Relaxed structures from a DFT study of a 4-layer stack of MoS2 in AbA BaB AcA CaC stacking; sites lettered from the bottom, anions in capitals

They can include metastable forms, forms that only their symmetry keeps from distorting, and reference structures, such as a clean host or a free molecule. Many lattices were held, and may come from another functional.

A free-standing sheet (4 Mo and 8 S atoms), relaxed in r2SCAN+rVV10:
12
Lattice="2.7463 -1.5856 0 2.7463 1.5856 0 0 0 37" pbc="T T F"
S 0 0 7.603
Mo 1.831 0 9.162
S 0 0 10.721
S 1.831 0 13.838
Mo 0 0 15.397
S 1.831 0 16.955
S 0 0 20.045
Mo 3.662 0 21.603
S 0 0 23.162
S 3.662 0 26.279
Mo 0 0 27.838
S 3.662 0 29.396

A free-standing sheet (4 Mo and 8 S atoms), relaxed in rev-vdW-DF2:
12
Lattice="2.7394 -1.5816 0 2.7394 1.5816 0 0 0 37" pbc="T T F"
S 0 0 7.662
Mo 1.826 0 9.233
S 0 0 10.806
S 1.826 0 13.847
Mo 0 0 15.42
S 1.826 0 16.992
S 0 0 20.009
Mo 3.653 0 21.58
S 0 0 23.153
S 3.653 0 26.194
Mo 0 0 27.766
S 3.653 0 29.337

A free-standing sheet (4 Mo and 8 S atoms), relaxed in optB86b-vdW:
12
Lattice="2.7376 -1.5805 0 2.7376 1.5805 0 0 0 37" pbc="T T F"
S 0 0 7.632
Mo 1.825 0 9.203
S 0 0 10.776
S 1.825 0 13.836
Mo 0 0 15.409
S 1.825 0 16.981
S 0 0 20.019
Mo 3.65 0 21.591
S 0 0 23.165
S 3.65 0 26.223
Mo 0 0 27.797
S 3.65 0 29.368

A free-standing sheet (4 Mo and 8 S atoms), relaxed in LDA:
12
Lattice="2.7023 -1.5602 0 2.7023 1.5602 0 0 0 37" pbc="T T F"
S 0 0 7.894
Mo 1.802 0 9.45
S 0 0 11.009
S 1.802 0 13.935
Mo 0 0 15.493
S 1.802 0 17.052
S 0 0 19.949
Mo 3.603 0 21.506
S 0 0 23.066
S 3.603 0 25.99
Mo 0 0 27.549
S 3.603 0 29.106
